Relaxed structures: Cu(111) on InTaO4(010) (wolframite structure)

The metal film is strained to fit the substrate, and the learned potential PET-MAD placed it. DFT then relaxed the substrate's upper half and the film's two nearest planes, with the rest of the film rigid.

The substrate's slab alone (12 In, 48 O and 12 Ta atoms), relaxed in r2SCAN+rVV10:
72
Lattice="-5.0454 -4.8298 0 5.3738 -9.6596 0 0 0 29.3053" pbc="T T F"
O -0.061 -10.913 5.501
O -2.074 -8.403 5.5
O 3.08 -8.403 5.5
O -0.171 -6.083 5.501
O -2.184 -3.574 5.5
O -0.28 -1.253 5.501
In 1.51 -9.658 6.025
In -3.754 -4.828 6.025
In 1.401 -4.828 6.025
Ta -1.013 -12.073 6.626
Ta -1.123 -7.243 6.626
Ta -1.232 -2.413 6.626
O 0.571 -13.135 7.151
O 2.557 -11.011 7.151
O 0.461 -8.306 7.151
O -2.707 -6.182 7.151
O 2.448 -6.182 7.151
O 0.352 -3.476 7.151
O -0.057 -11.031 8.292
O -2.081 -8.287 8.291
O 3.074 -8.287 8.291
O -0.166 -6.201 8.292
O -2.19 -3.458 8.291
O -0.276 -1.371 8.292
Ta 1.563 -12.075 8.741
Ta 1.454 -7.245 8.741
Ta 1.344 -2.415 8.741
In -1.07 -9.66 9.555
In 4.085 -9.66 9.555
In -1.179 -4.83 9.555
O 0.811 -13.327 9.925
O 2.313 -10.822 9.925
O 0.702 -8.497 9.925
O -2.951 -5.992 9.925
O 2.204 -5.992 9.925
O 0.592 -3.668 9.925
O -0.263 -10.824 11.269
O -1.877 -8.496 11.269
O 3.278 -8.496 11.269
O -0.372 -5.994 11.269
O -1.986 -3.667 11.269
O -0.482 -1.164 11.269
In 1.508 -9.66 11.653
In -3.757 -4.83 11.653
In 1.398 -4.83 11.653
Ta -1.124 -7.245 12.454
Ta 4.031 -7.245 12.454
Ta -1.234 -2.415 12.454
O 0.602 -13.118 12.91
O 2.523 -11.032 12.911
O 0.493 -8.288 12.91
O -2.742 -6.202 12.911
O 2.413 -6.202 12.911
O 0.384 -3.458 12.91
O -0.02 -11.012 14.045
O -2.119 -8.308 14.045
O 3.036 -8.308 14.045
O -0.129 -6.182 14.045
O -2.229 -3.479 14.045
O -0.239 -1.352 14.045
Ta 1.563 -12.075 14.574
Ta 1.453 -7.245 14.574
Ta 1.344 -2.416 14.574
In -1.07 -9.66 15.172
In 4.085 -9.66 15.172
In -1.179 -4.83 15.172
O 0.61 -13.234 15.699
O 2.515 -10.916 15.699
O 0.501 -8.405 15.699
O -2.749 -6.086 15.699
O 2.406 -6.086 15.699
O 0.391 -3.575 15.699

The strained film alone (52 Cu atoms), relaxed in r2SCAN+rVV10:
52
Lattice="-5.0454 -4.8298 0 5.3738 -9.6596 0 0 0 29.3053" pbc="T T F"
Cu -0.584 -12.554 18.1
Cu 1.77 -11.439 18.1
Cu 4.124 -10.324 18.1
Cu -0.246 -9.953 18.1
Cu 2.108 -8.838 18.1
Cu -2.263 -8.467 18.1
Cu 0.091 -7.352 18.1
Cu 2.445 -6.238 18.1
Cu -1.925 -5.866 18.1
Cu 0.429 -4.752 18.1
Cu -3.941 -4.38 18.1
Cu -1.587 -3.265 18.1
Cu 0.766 -2.151 18.1
Cu 0.278 -11.349 20.102
Cu 2.632 -10.235 20.102
Cu -1.738 -9.863 20.102
Cu 4.986 -9.12 20.102
Cu 0.616 -8.748 20.102
Cu 2.97 -7.634 20.102
Cu -1.4 -7.262 20.102
Cu 0.953 -6.148 20.102
Cu -3.417 -5.776 20.102
Cu -1.063 -4.662 20.102
Cu 1.291 -3.547 20.102
Cu -3.079 -3.176 20.102
Cu -0.725 -2.061 20.102
Cu 0.802 -12.745 22.121
Cu 3.156 -11.63 22.121
Cu -1.215 -11.259 22.121
Cu 1.139 -10.144 22.121
Cu 3.493 -9.03 22.121
Cu -0.877 -8.658 22.121
Cu 1.477 -7.543 22.121
Cu -2.893 -7.172 22.121
Cu -0.539 -6.057 22.121
Cu 1.814 -4.943 22.121
Cu -2.556 -4.571 22.121
Cu -0.202 -3.457 22.121
Cu 0.136 -0.856 22.121
Cu -0.655 -12.621 24.177
Cu 1.699 -11.506 24.177
Cu 4.053 -10.392 24.177
Cu -0.317 -10.02 24.177
Cu 2.036 -8.906 24.177
Cu -2.334 -8.534 24.177
Cu 0.02 -7.42 24.177
Cu 2.374 -6.305 24.177
Cu -1.996 -5.933 24.177
Cu 0.358 -4.819 24.177
Cu -4.013 -4.447 24.177
Cu -1.659 -3.333 24.177
Cu 0.695 -2.218 24.177
